Relaxed point defects in NaMg2GaTe4 (Pmn21)

Each is one defect in a periodic cell, named by the atoms that it adds and removes. Nearby atoms may have rearranged, and its site needn't be the most stable one. Unless it was free, the lattice is the bulk crystal's, which may come from another functional.

One interstitial Ga atom (Ga7Mg12Na6Te24, charge +1), relaxed in r2SCAN+rVV10:
49
Lattice="0 7.6866 -7.3982 9.4941 0 -7.3982 -9.4941 -7.6866 -7.3982" pbc="T T T"
Te 0.034 -1.151 -19.172
Ga 0.024 1.376 -18.44
Ga 4.714 3.648 -17.423
Te -0.001 -6.07 -15.872
Te -2.612 -2.54 -15.775
Te -0.022 1.665 -15.837
Te 6.884 5.182 -15.756
Te 2.56 -2.543 -15.648
Te 4.743 1.172 -15.558
Te -4.752 1.118 -15.444
Na -0.057 -1.199 -14.933
Mg -2.382 -5.127 -14.779
Ga -4.766 -1.441 -14.83
Mg -2.45 2.527 -14.75
Mg 2.381 2.533 -14.785
Te -4.765 -1.952 -12.254
Te 4.749 6.067 -12.191
Te 4.711 -1.531 -12.134
Te -2.091 -5.172 -12.002
Te 2.109 2.543 -12.035
Te 7.341 2.519 -12.019
Te 2.22 -5.165 -11.937
Te -0.12 -1.092 -11.866
Te -2.241 2.541 -11.946
Na -4.736 0.83 -11.313
Mg 2.185 -2.443 -11.204
Na -4.704 -6.454 -11.122
Na 4.719 1.343 -11.105
Ga -0.038 1.422 -11.069
Mg 2.333 5.162 -11.125
Mg 7.173 5.156 -11.141
Mg -7.197 -2.589 -11.035
Mg -2.338 -2.579 -11.047
Te 0.015 1.631 -8.469
Te 2.609 -2.51 -8.373
Te 2.553 5.166 -8.358
Te -2.61 -2.527 -8.27
Te 4.758 1.207 -8.084
Na -0.011 -1.206 -7.505
Mg -7.083 -5.188 -7.359
Ga -4.774 -1.4 -7.371
Ga 4.746 -1.304 -7.376
Mg -2.38 2.529 -7.383
Mg 2.414 2.576 -7.365
Na 0.008 6.478 -7.429
Te 2.164 2.498 -4.59
Te 0.034 -1.127 -4.475
Mg -2.275 -2.441 -3.781
Ga 0.006 1.387 -3.69

One interstitial Ga atom (Ga7Mg12Na6Te24, charge +2, atomic moments summing to 0.6 μB), relaxed in r2SCAN+rVV10:
49
Lattice="0 7.6866 -7.3982 9.4941 0 -7.3982 -9.4941 -7.6866 -7.3982" pbc="T T T"
Te 0.041 -1.133 -19.191
Ga 0.037 1.374 -18.41
Ga 4.697 3.674 -17.419
Te 0.015 -6.133 -15.852
Te 6.759 5.054 -15.876
Te -2.624 -2.547 -15.76
Te -0.049 1.673 -15.816
Te 2.534 -2.552 -15.639
Te 4.738 1.193 -15.529
Te -4.764 1.1 -15.44
Na -0.077 -1.198 -14.951
Mg -2.357 -5.136 -14.8
Ga -4.773 -1.452 -14.804
Mg -2.491 2.512 -14.732
Mg 2.346 2.478 -14.73
Te -4.765 -1.94 -12.223
Te 4.772 6.076 -12.191
Te 4.711 -1.557 -12.149
Te -2.035 -5.144 -12.025
Te 7.35 2.519 -11.964
Te 2.069 2.563 -11.998
Te 2.238 -5.087 -11.894
Te -0.185 -1.029 -11.886
Te -2.283 2.623 -11.907
Na -4.754 0.852 -11.352
Mg 2.129 -2.345 -11.281
Na -4.666 -6.425 -11.124
Na 4.694 1.34 -11.116
Mg 2.361 5.179 -11.094
Mg 7.191 5.17 -11.113
Mg -7.204 -2.577 -11.03
Mg -2.344 -2.579 -11.033
Ga -0.084 1.455 -11.031
Te 2.714 -2.605 -8.467
Te 0.023 1.587 -8.434
Te -2.602 -2.541 -8.258
Te 2.552 5.155 -8.337
Te 4.767 1.203 -8.096
Na 0.047 -1.283 -7.57
Na -0.041 6.401 -7.456
Ga -4.783 -1.433 -7.418
Ga 4.75 -1.28 -7.36
Mg -7.078 -5.205 -7.35
Mg -2.351 2.454 -7.31
Mg 2.421 2.571 -7.348
Te 2.193 2.518 -4.576
Te 0.109 -1.084 -4.53
Mg -2.208 -2.341 -3.878
Ga 0.045 1.408 -3.676

Te in place of one Na atom (Ga6Mg12Na5Te25, charge +1), relaxed in r2SCAN+rVV10:
48
Lattice="0 7.6866 -7.3982 9.4941 0 -7.3982 -9.4941 -7.6866 -7.3982" pbc="T T T"
Te -0.029 -1.03 -18.743
Ga -0.023 1.598 -18.435
Te 0.012 -6.155 -15.788
Te 0.002 2.308 -15.81
Te -2.682 -2.5 -15.602
Te 2.577 -2.463 -15.562
Te 7.111 5.088 -15.557
Na -0.071 -0.917 -15.455
Te -4.808 1.105 -15.459
Te 4.793 1.192 -15.405
Mg -2.357 -5.129 -14.768
Ga -4.907 -1.441 -14.731
Mg -2.587 2.546 -14.57
Mg 2.555 2.59 -14.545
Te -0.035 -1.033 -12.323
Te 4.787 -1.698 -12.084
Te -4.807 -1.54 -12.126
Te 4.689 6.068 -12.075
Te -2.221 -5.128 -11.977
Te 2.161 -5.093 -11.974
Te 7.363 2.565 -11.925
Te -2.147 2.618 -11.819
Te 2.178 2.555 -11.814
Mg -2.282 -2.423 -11.332
Mg 2.18 -2.407 -11.262
Na -4.835 -6.42 -11.118
Na 4.799 1.176 -11.112
Na -4.766 1.289 -11.06
Ga -0.01 1.288 -11.131
Mg 7.071 5.157 -10.973
Mg 2.186 5.251 -11.046
Mg -7.128 -2.509 -10.944
Te -2.923 -2.657 -8.535
Te 3.054 -2.684 -8.531
Te 0.033 0.899 -8.458
Te 0.058 -2.268 -8.327
Te 2.448 5.033 -8.263
Te 4.821 1.125 -8.044
Mg -7.113 -5.127 -7.366
Mg 2.372 2.337 -7.358
Ga 4.953 -1.359 -7.252
Mg -2.256 2.375 -7.302
Ga -4.766 -1.286 -7.239
Na 0.085 6.496 -7.032
Te -0.022 -1.041 -4.59
Te 2.095 2.613 -4.586
Mg -2.205 -2.397 -3.553
Ga 0.006 1.368 -3.611

Te in place of one Na atom (Ga6Mg12Na5Te25, charge +3), relaxed in r2SCAN+rVV10:
48
Lattice="0 7.6866 -7.3982 9.4941 0 -7.3982 -9.4941 -7.6866 -7.3982" pbc="T T T"
Te 0.022 -1.118 -19.16
Ga 0.003 1.388 -18.42
Te -0.018 -6.33 -15.979
Te 6.797 5.082 -15.877
Te -0.017 1.607 -15.804
Te 2.584 -2.587 -15.619
Te -2.515 -2.481 -15.594
Te 4.646 1.181 -15.622
Te -4.757 1.139 -15.431
Mg -2.265 -5.138 -14.783
Ga -4.764 -1.412 -14.81
Mg -2.408 2.424 -14.704
Mg 2.341 2.5 -14.725
Na 0.046 -1.196 -14.608
Te -4.829 -1.755 -12.21
Te 4.748 -1.401 -12.095
Te 4.821 6.032 -12.106
Te -2.144 -5.217 -11.984
Te 2.114 -5.152 -12.027
Te 2.144 2.495 -11.953
Te 7.316 2.63 -11.985
Te -2.234 2.454 -11.914
Na -4.87 1.077 -11.305
Mg 2.339 5.179 -11.228
Na -4.729 -6.49 -11.073
Mg -2.482 -2.644 -11.115
Mg 2.484 -2.613 -11.094
Te -0.007 -1.175 -11.118
Mg -7.213 -2.498 -10.995
Na 4.779 1.401 -10.995
Ga -0.028 1.505 -10.996
Mg 7.247 5.226 -10.951
Te 2.554 5.185 -8.435
Te -0.029 1.786 -8.303
Te -2.742 -2.541 -8.243
Te 2.749 -2.485 -8.249
Te 4.829 1.241 -8.016
Te -0.004 -1.202 -7.937
Mg -7.17 -5.276 -7.425
Na -0.076 6.267 -7.353
Ga -4.916 -1.234 -7.27
Mg -2.642 2.573 -7.295
Mg 2.58 2.676 -7.256
Ga 4.935 -1.218 -7.248
Te -0.009 -1.102 -4.813
Te 2.205 2.557 -4.532
Mg -2.356 -2.524 -3.886
Ga -0.013 1.484 -3.799

Te in place of one Na atom (Ga6Mg12Na5Te25, charge -1), loosely relaxed in r2SCAN+rVV10:
48
Lattice="0 7.6866 -7.3982 9.4941 0 -7.3982 -9.4941 -7.6866 -7.3982" pbc="T T T"
Te -0.029 -1.159 -19.263
Ga 0.017 1.371 -18.519
Te 0.026 1.57 -15.923
Te -0.047 -6.264 -15.66
Te 6.779 4.939 -15.659
Te -2.522 -2.501 -15.595
Te 2.586 -2.534 -15.632
Te -4.823 1.079 -15.594
Te 4.855 1.105 -15.493
Mg -2.473 2.531 -15.068
Mg 2.503 2.576 -15.029
Ga -4.763 -1.428 -14.759
Mg -2.458 -5.164 -14.743
Na 0.044 -1.193 -14.727
Te -2.188 2.494 -12.311
Te 2.229 2.478 -12.272
Te -4.779 -1.6 -12.125
Te 4.776 -1.613 -12.108
Te 4.731 5.979 -12.102
Te 2.198 -5.153 -11.984
Te -2.151 -5.12 -11.954
Te 0.008 -1.196 -11.713
Te 7.254 2.52 -11.735
Ga 0.011 1.388 -11.466
Na -4.768 -6.51 -11.277
Na -4.659 1.248 -11.128
Mg 2.338 4.997 -11.054
Mg -7.195 -2.453 -11.003
Mg -2.385 -2.496 -10.991
Mg 2.385 -2.532 -10.988
Mg 7.153 5.186 -10.976
Na 4.622 1.194 -10.939
Te -0.016 2.478 -9.099
Te 2.706 4.896 -8.252
Te -2.504 -2.47 -8.235
Te 2.447 -2.431 -8.227
Te 4.674 1.103 -7.889
Na 0.001 6.15 -7.555
Mg -7.106 -5.188 -7.383
Ga 4.703 -1.493 -7.346
Ga -4.704 -1.426 -7.349
Te -0.044 0.393 -7.075
Mg 2.179 2.212 -7.14
Mg -2.25 2.262 -7.144
Te 2.095 2.579 -4.37
Te -0.007 -1.183 -4.334
Mg -2.349 -2.684 -3.667
Ga -0.053 1.367 -3.484

Te in place of one Na atom (Ga6Mg12Na5Te25, charge -3), loosely relaxed in r2SCAN+rVV10:
48
Lattice="0 7.6866 -7.3982 9.4941 0 -7.3982 -9.4941 -7.6866 -7.3982" pbc="T T T"
Te -0.061 -1.16 -19.287
Ga -0.004 1.339 -18.453
Te 0.048 1.451 -15.853
Te -0.121 -5.826 -15.759
Te -2.582 -2.53 -15.563
Te 2.647 -2.535 -15.614
Te -4.904 1.114 -15.558
Te 6.699 4.991 -15.573
Te 4.937 1.084 -15.531
Mg -2.494 2.481 -15.176
Mg 2.565 2.498 -15.027
Ga -4.766 -1.389 -14.704
Na 0.034 -1.354 -14.655
Mg -2.439 -5.189 -14.583
Te -2.17 2.401 -12.434
Te 2.37 2.304 -12.277
Te 4.891 -1.714 -12.084
Te -4.773 -1.545 -12.05
Te 7.244 2.531 -11.959
Te 4.624 5.901 -11.993
Te 2.162 -5.142 -11.915
Te -2.223 -5.15 -11.782
Te 0.035 -1.167 -11.611
Ga 0.046 1.462 -11.407
Na -4.903 -6.576 -11.282
Na -4.651 1.325 -11.148
Mg -7.225 -2.478 -10.994
Mg -2.379 -2.468 -10.959
Mg 2.442 -2.506 -10.974
Mg -2.171 4.814 -10.962
Mg 7.13 5.11 -10.971
Na 4.825 1.084 -10.866
Mg 2.198 4.792 -10.929
Te -0.033 3.098 -9.393
Te -2.461 -2.501 -8.219
Te 2.432 -2.515 -8.218
Te 2.687 4.979 -8.128
Te 4.644 1.107 -7.804
Na -0.067 6.57 -7.711
Mg -2.043 2.275 -7.377
Mg -7.242 -5.182 -7.314
Ga -4.65 -1.426 -7.327
Mg 2.039 2.272 -7.316
Ga 4.629 -1.5 -7.236
Te 0.01 0.304 -7.108
Ga -0.045 1.116 -4.66
Te 2.101 2.624 -4.517
Te 0.018 -1.185 -3.478

Te in place of one Na atom (Ga6Mg12Na5Te25, charge +2, atomic moments summing to 0.6 μB), loosely relaxed in r2SCAN+rVV10:
48
Lattice="0 7.6866 -7.3982 9.4941 0 -7.3982 -9.4941 -7.6866 -7.3982" pbc="T T T"
Te -0.022 -0.993 -18.659
Ga -0.026 1.638 -18.434
Te 0.014 -6.28 -15.9
Te -0.026 2.4 -15.831
Te -2.648 -2.479 -15.57
Te 7.106 5.118 -15.647
Te 2.521 -2.477 -15.526
Te -4.809 1.092 -15.515
Te 4.748 1.203 -15.426
Na -0.073 -0.857 -15.249
Mg -2.31 -5.142 -14.848
Ga -4.906 -1.444 -14.76
Mg -2.601 2.506 -14.598
Mg 2.515 2.589 -14.563
Te 4.858 -1.614 -12.089
Te -4.854 -1.53 -12.146
Te 4.741 6.009 -12.139
Te -2.231 -5.193 -12.048
Te 2.167 -5.156 -12.049
Te -0.006 -1.216 -12.017
Te 7.385 2.613 -11.957
Te -2.142 2.52 -11.846
Te 2.159 2.476 -11.824
Mg -2.415 -2.53 -11.331
Na -4.818 -6.496 -11.169
Mg 2.373 -2.521 -11.248
Ga -0.01 1.22 -11.094
Na 4.836 1.244 -11.12
Na -4.781 1.274 -11.065
Mg 2.285 5.168 -11.094
Mg -7.147 -2.479 -10.913
Mg 7.11 5.196 -10.935
Te -2.933 -2.626 -8.478
Te 2.938 -2.591 -8.43
Te 0.008 1.046 -8.387
Te 2.426 5.076 -8.301
Te -0.026 -1.998 -8.056
Te 4.833 1.161 -8.074
Mg -7.138 -5.184 -7.446
Mg 2.435 2.416 -7.358
Ga 4.981 -1.322 -7.311
Mg -2.352 2.457 -7.315
Ga -4.835 -1.273 -7.249
Na 0.053 6.453 -6.934
Te 0.038 -1.101 -4.656
Te 2.154 2.636 -4.592
Ga 0.033 1.419 -3.727
Mg -2.198 -2.492 -3.646

Te in place of one Na atom (Ga6Mg12Na5Te25, charge -2, atomic moments summing to 0.6 μB), relaxed in r2SCAN+rVV10:
48
Lattice="0 7.6866 -7.3982 9.4941 0 -7.3982 -9.4941 -7.6866 -7.3982" pbc="T T T"
Te -0.043 -1.166 -19.33
Ga 0.014 1.35 -18.545
Te 0.044 1.544 -15.945
Te -0.065 -6.203 -15.674
Te -2.482 -2.494 -15.61
Te 2.597 -2.521 -15.648
Te -4.823 1.08 -15.627
Te 6.695 4.951 -15.565
Te 4.904 1.088 -15.472
Mg -2.467 2.507 -15.107
Mg 2.541 2.536 -15.03
Mg -2.49 -5.159 -14.74
Ga -4.711 -1.409 -14.731
Na 0.07 -1.186 -14.659
Te -2.195 2.44 -12.368
Te 2.294 2.393 -12.285
Te 4.851 -1.698 -12.077
Te -4.744 -1.56 -12.088
Te 2.188 -5.142 -12.005
Te 4.621 5.95 -12.011
Te -2.16 -5.116 -11.949
Te 7.251 2.51 -11.793
Te 0.031 -1.154 -11.629
Ga 0.023 1.459 -11.395
Na -4.813 -6.512 -11.341
Na -4.658 1.292 -11.094
Mg -7.195 -2.455 -11.035
Mg -2.356 -2.486 -10.968
Mg 2.416 -2.52 -10.978
Mg 7.115 5.176 -11.019
Na 4.688 1.116 -10.893
Mg -2.223 4.877 -10.934
Mg 2.198 4.862 -10.918
Te -0.024 2.984 -9.28
Te -2.49 -2.497 -8.223
Te 2.415 -2.48 -8.216
Te 2.748 4.921 -8.157
Te 4.618 1.109 -7.822
Na -0.026 6.186 -7.715
Mg -7.104 -5.179 -7.407
Ga 4.623 -1.496 -7.252
Ga -4.679 -1.441 -7.319
Te -0.05 0.345 -7.289
Mg -2.103 2.234 -7.226
Mg 2.017 2.208 -7.222
Te 2.061 2.593 -4.427
Te -0.009 -1.204 -4.201
Ga -0.066 1.354 -3.515

Te in place of one Mg atom (Ga6Mg11Na6Te25, charge +2), loosely relaxed in r2SCAN+rVV10:
48
Lattice="0 7.6866 -7.3982 9.4941 0 -7.3982 -9.4941 -7.6866 -7.3982" pbc="T T T"
Te 0.001 -1.189 -19.184
Ga -0.08 1.311 -18.473
Te -0.194 -6.073 -15.924
Te 0.112 1.604 -15.885
Te -2.618 -2.53 -15.717
Te 2.563 -2.365 -15.661
Te 6.878 5.15 -15.682
Te -4.495 1.066 -15.555
Te 4.736 1.13 -15.517
Na -0.141 -1.172 -14.77
Mg -2.561 -5.1 -14.697
Ga -4.771 -1.482 -14.736
Mg 2.47 2.547 -14.7
Mg -2.235 2.599 -14.742
Te 4.741 6.015 -12.163
Te 4.765 -1.656 -12.109
Te -4.756 -1.616 -12.135
Te -2.161 -5.138 -11.953
Te -2.127 2.524 -11.99
Te 7.329 2.505 -12.004
Te 2.15 -5.111 -11.922
Te 2.181 2.501 -11.949
Te -0.021 -1.133 -11.776
Na -4.737 -6.521 -11.248
Mg -7.167 -2.575 -11.151
Mg -2.334 -2.501 -11.058
Na -4.671 1.213 -11.149
Na 4.764 1.203 -11.112
Mg 2.348 5.13 -11.063
Mg 7.133 5.124 -11.103
Mg 2.32 -2.367 -11.029
Ga 0.013 1.395 -11.037
Te -0.011 1.621 -8.437
Te -2.581 -2.519 -8.291
Te 2.588 -2.55 -8.286
Te 2.55 5.182 -8.271
Te 4.714 1.139 -8.076
Te -7.042 -5.153 -7.429
Ga 4.735 -1.393 -7.365
Na 0.016 -1.208 -7.425
Mg -2.417 2.528 -7.39
Mg 2.395 2.535 -7.388
Na -0.049 6.435 -7.438
Ga -4.636 -1.339 -7.273
Te 2.178 2.494 -4.579
Te 0.012 -1.192 -4.377
Ga -0.005 1.344 -3.801
Mg -2.31 -2.556 -3.641

Te in place of one Mg atom (Ga6Mg11Na6Te25, charge +1, atomic moments summing to 0.6 μB), relaxed in r2SCAN+rVV10:
48
Lattice="0 7.6866 -7.3982 9.4941 0 -7.3982 -9.4941 -7.6866 -7.3982" pbc="T T T"
Te -0.055 -1.2 -19.348
Ga -0.069 1.24 -18.414
Te -0.086 -5.435 -15.987
Te -2.732 -2.671 -15.763
Te 2.633 -2.338 -15.785
Te 0.097 1.384 -15.798
Te -4.367 0.955 -15.659
Te 6.929 5.267 -15.621
Te 4.802 1.194 -15.467
Ga -4.806 -1.519 -14.761
Na -0.153 -1.489 -14.825
Mg -2.551 -5.236 -14.673
Mg -2.209 2.548 -14.749
Mg 2.438 2.501 -14.739
Te 4.717 -1.703 -12.152
Te -4.759 -1.625 -12.158
Te 7.268 2.447 -12.05
Te 4.718 6.01 -12.124
Te 2.172 2.502 -11.963
Te -2.127 2.556 -11.984
Te -2.142 -5.166 -11.921
Te 2.163 -5.224 -11.765
Te -0.025 -1.165 -11.821
Na -4.785 -6.482 -11.33
Mg -7.218 -2.569 -11.228
Mg -2.342 -2.52 -11.058
Na 4.721 1.137 -11.092
Na -4.637 1.189 -11.09
Ga 0.004 1.365 -11.077
Mg 7.146 5.065 -11.146
Mg 2.288 -2.483 -11.03
Mg 2.33 5.117 -11.015
Te -0.021 1.534 -8.47
Te 2.536 -2.561 -8.26
Te -2.549 -2.534 -8.281
Te 2.428 5.251 -8.224
Te 4.658 1.116 -8.046
Na -0.048 6.964 -7.674
Mg -2.353 2.605 -7.422
Mg 2.332 2.569 -7.432
Ga 4.689 -1.423 -7.326
Ga -4.651 -1.319 -7.334
Te -6.506 -5.02 -7.208
Na -0.004 -1.219 -7.247
Te 2.123 2.495 -4.656
Te -0.014 -1.147 -4.203
Ga -0.043 1.425 -3.686
Mg -2.366 -2.531 -3.599

Te in place of one Ga atom (Ga5Mg12Na6Te25, charge +2, atomic moments summing to 0.6 μB), loosely relaxed in r2SCAN+rVV10:
48
Lattice="0 7.6866 -7.3982 9.4941 0 -7.3982 -9.4941 -7.6866 -7.3982" pbc="T T T"
Te -0.012 -1.49 -19.629
Te 0.021 1.328 -18.578
Te -2.436 -2.417 -15.846
Te 0.021 1.783 -15.755
Te -0.006 -6.055 -15.74
Te 6.718 5.077 -15.611
Te 4.746 1.116 -15.536
Te -4.761 1.153 -15.292
Mg -2.44 -5.029 -14.906
Ga -4.622 -1.445 -14.851
Na 0.101 -1.152 -14.851
Mg -2.49 2.604 -14.677
Mg 2.557 2.644 -14.745
Te 4.555 -2.09 -12.26
Te -4.593 -2.023 -12.26
Te 4.782 6.254 -12.05
Te -2.251 -4.814 -12.027
Te 2.373 -4.765 -11.958
Te 2.234 2.512 -11.986
Te 7.253 2.301 -11.946
Te -2.176 2.467 -11.925
Te 0.021 -1.019 -11.839
Mg -7.153 -2.717 -11.287
Na -4.759 0.958 -11.275
Na 4.672 0.87 -11.235
Mg 7.099 4.987 -11.225
Ga 0.04 1.476 -11.039
Mg 2.44 5.127 -11.046
Na -4.712 -6.313 -10.924
Mg -2.201 -2.24 -10.832
Mg 2.191 -2.225 -10.733
Te -6.928 -2.516 -8.515
Te 0.02 1.724 -8.451
Te 2.697 5.116 -8.261
Te 4.789 1.175 -8.175
Te -2.535 -2.435 -8.122
Te 2.451 -2.354 -8.024
Na -0.047 6.339 -8.015
Mg -7.089 -5.054 -7.419
Ga -4.837 -1.41 -7.448
Mg 2.469 2.49 -7.378
Ga 4.711 -1.275 -7.25
Mg -2.421 2.467 -7.33
Na -0.084 -0.962 -7.068
Te 2.12 2.319 -4.608
Te -0.049 -1.284 -4.07
Mg -2.45 -2.638 -3.571
Ga -0.04 1.302 -3.556

Na in place of one Te atom (Ga6Mg12Na7Te23, charge +1), relaxed in r2SCAN+rVV10:
48
Lattice="0 7.6866 -7.3982 9.4941 0 -7.3982 -9.4941 -7.6866 -7.3982" pbc="T T T"
Te -0.002 -0.997 -18.88
Ga 0.744 1.778 -18.575
Te 0.018 2.182 -15.882
Te -0.01 -6.248 -15.793
Te -2.544 -2.556 -15.561
Te 2.447 -2.549 -15.646
Te 6.997 5.111 -15.583
Na -0.081 -0.744 -15.547
Te -4.64 1.063 -15.502
Te 4.663 1.125 -15.458
Mg -2.468 -5.212 -14.744
Ga -4.759 -1.452 -14.674
Mg -2.412 2.529 -14.601
Mg 2.381 2.467 -14.537
Na 0.41 -3.747 -13.656
Te 4.674 -1.888 -12.131
Te -1.865 -5.081 -12.049
Te -4.81 -1.415 -12.049
Te 7.368 2.5 -11.954
Te 4.785 5.985 -12.017
Te -0.047 -1.151 -11.869
Te -2.257 2.424 -11.803
Te 2.198 2.438 -11.769
Na -4.364 -6.514 -11.236
Na -5.281 1.561 -11.214
Mg -7.227 -2.475 -11.11
Mg -2.425 -2.545 -11.083
Na 4.846 1.033 -11.126
Mg 7.234 5.131 -10.967
Ga -0.031 1.364 -10.941
Mg 2.348 5.105 -10.947
Mg 2.312 -2.018 -10.744
Mg -6.918 -5.275 -8.843
Te -2.785 -2.613 -8.301
Te 0 1.366 -8.308
Te 2.575 5.06 -8.151
Te 2.705 -2.601 -8.118
Te 4.756 1.062 -8.033
Na -0.088 -1.575 -7.435
Ga -4.849 -1.405 -7.352
Mg -2.42 2.433 -7.359
Mg 2.419 2.405 -7.297
Ga 4.851 -1.446 -7.225
Na 0.038 6.363 -7.075
Te 0.007 -1.259 -4.382
Te 2.232 2.431 -4.385
Mg -2.323 -2.6 -3.568
Ga -0.056 1.25 -3.629

Na in place of one Te atom (Ga6Mg12Na7Te23, charge +3), relaxed in r2SCAN+rVV10:
48
Lattice="0 7.6866 -7.3982 9.4941 0 -7.3982 -9.4941 -7.6866 -7.3982" pbc="T T T"
Te -0.098 -1.163 -19.293
Ga -0.586 1.087 -18.234
Te 0.063 2.124 -16.014
Te 0.097 -6.212 -15.72
Te 2.393 -2.432 -15.702
Te -4.548 1.048 -15.68
Te 6.859 5.023 -15.622
Te -2.388 -2.529 -15.506
Te 4.794 1.088 -15.401
Mg -2.473 -5.294 -15.014
Na -0.032 -0.617 -14.784
Ga -4.663 -1.426 -14.722
Mg -2.446 2.558 -14.692
Mg 2.565 2.48 -14.607
Na 0.35 -3.682 -13.719
Te -2.034 -4.989 -12.18
Te 4.593 -2.07 -12.13
Te -4.777 -1.331 -12.094
Te 4.797 5.999 -11.98
Te 2.277 2.341 -11.853
Te -2.083 2.51 -11.94
Te 7.422 2.461 -11.889
Te -0.052 -1.189 -11.705
Na -4.563 -6.479 -11.411
Na 4.935 0.919 -11.286
Mg -7.168 -2.377 -11.124
Na -4.826 1.572 -11.078
Mg -2.481 -2.435 -10.955
Ga 0.026 1.384 -10.957
Mg 2.402 5.005 -10.963
Mg 7.164 5.046 -10.908
Mg 2.389 -1.674 -10.551
Mg -6.836 -5.184 -8.853
Te 0.071 1.514 -8.341
Te -2.738 -2.551 -8.217
Te 2.733 5.012 -8.179
Te 4.726 0.968 -8.133
Te 2.56 -2.546 -7.99
Na 0.043 6.238 -7.638
Ga -4.881 -1.432 -7.308
Na -0.139 -1.306 -7.256
Mg -2.336 2.435 -7.282
Mg 2.505 2.408 -7.273
Ga 4.803 -1.495 -7.175
Te 2.206 2.548 -4.391
Te 0.051 -1.26 -4.223
Mg -2.349 -2.563 -3.584
Ga 0.018 1.263 -3.554

Na in place of one Te atom (Ga6Mg12Na7Te23, charge -1), relaxed in r2SCAN+rVV10:
48
Lattice="0 7.6866 -7.3982 9.4941 0 -7.3982 -9.4941 -7.6866 -7.3982" pbc="T T T"
Te -0.035 -1.363 -18.95
Ga 0.751 1.512 -18.653
Na -0.073 -0.745 -15.91
Te -0.028 2.183 -15.892
Te 0.115 -5.973 -15.726
Te -2.658 -2.539 -15.659
Te 2.536 -2.473 -15.63
Te 7.088 5.175 -15.606
Te 4.714 1.217 -15.388
Te -4.825 1.182 -15.308
Mg -2.49 -5.276 -14.829
Ga -4.789 -1.371 -14.603
Mg -2.445 2.529 -14.568
Mg 2.363 2.55 -14.597
Na -0.11 -3.274 -13.932
Te 4.754 6.043 -12.171
Te -1.852 -5.164 -12.117
Te 4.797 -1.633 -12.113
Te -4.781 -1.527 -11.987
Te 7.376 2.337 -11.92
Te -2.324 2.412 -11.776
Te 2.071 2.555 -11.839
Te 0.059 -1.224 -11.731
Mg 2.386 -2.996 -11.488
Na 4.667 1.191 -11.194
Mg -2.325 -2.619 -11.059
Na -5.267 1.43 -11.076
Mg 7.115 4.97 -11.095
Na -4.425 -6.46 -11.023
Mg -7.173 -2.701 -11.04
Ga -0.073 1.308 -10.955
Mg 2.368 5.183 -10.96
Te 2.809 -2.722 -8.544
Te -2.726 -2.586 -8.281
Te -0.01 1.357 -8.316
Te 2.56 5.133 -8.165
Te 4.698 1.072 -8.134
Na 0.102 -1.656 -7.569
Ga 4.804 -1.485 -7.429
Ga -4.774 -1.328 -7.319
Mg -2.357 2.504 -7.322
Mg 2.371 2.456 -7.325
Na 0.071 6.597 -7.14
Mg -6.902 -4.901 -6.676
Te 2.327 2.356 -4.53
Te 0.056 -1.196 -4.385
Mg -2.283 -2.573 -3.624
Ga 0.113 1.33 -3.559

Na in place of one Te atom (Ga6Mg12Na7Te23, charge +2, atomic moments summing to 0.5 μB), relaxed in r2SCAN+rVV10:
48
Lattice="0 7.6866 -7.3982 9.4941 0 -7.3982 -9.4941 -7.6866 -7.3982" pbc="T T T"
Te -0.057 -1.12 -18.953
Ga 0.176 1.488 -18.418
Te 0.018 -6.233 -15.775
Te 0.027 2.107 -15.846
Te 2.478 -2.54 -15.638
Te 6.981 5.111 -15.578
Te -2.528 -2.59 -15.537
Te -4.612 1.037 -15.548
Na -0.061 -0.802 -15.41
Te 4.726 1.107 -15.436
Mg -2.489 -5.285 -14.845
Ga -4.743 -1.457 -14.675
Mg -2.456 2.534 -14.615
Mg 2.466 2.464 -14.573
Na 0.317 -3.695 -13.712
Te -1.976 -5.035 -12.087
Te 4.668 -1.925 -12.125
Te -4.792 -1.39 -12.052
Te 7.407 2.496 -11.968
Te 4.754 5.995 -12.03
Te -0.059 -1.121 -11.894
Te 2.235 2.425 -11.811
Te -2.186 2.507 -11.842
Na -4.449 -6.522 -11.266
Na 4.902 1.033 -11.19
Mg -7.173 -2.458 -11.073
Na -5.029 1.554 -11.123
Mg -2.416 -2.464 -11.026
Ga -0.006 1.395 -10.974
Mg 2.351 5.083 -10.944
Mg 7.127 5.072 -10.934
Mg 2.336 -1.748 -10.708
Mg -6.889 -5.267 -8.836
Te -2.728 -2.596 -8.267
Te 0.031 1.398 -8.344
Te 2.676 -2.607 -8.152
Te 2.61 5.047 -8.154
Te 4.718 1.02 -8.083
Na -0.057 -1.489 -7.376
Mg -2.372 2.444 -7.366
Ga -4.815 -1.415 -7.326
Mg 2.433 2.411 -7.286
Ga 4.823 -1.474 -7.235
Na 0.06 6.346 -7.188
Te 2.234 2.47 -4.38
Te 0.031 -1.241 -4.348
Mg -2.315 -2.537 -3.55
Ga -0.027 1.262 -3.615
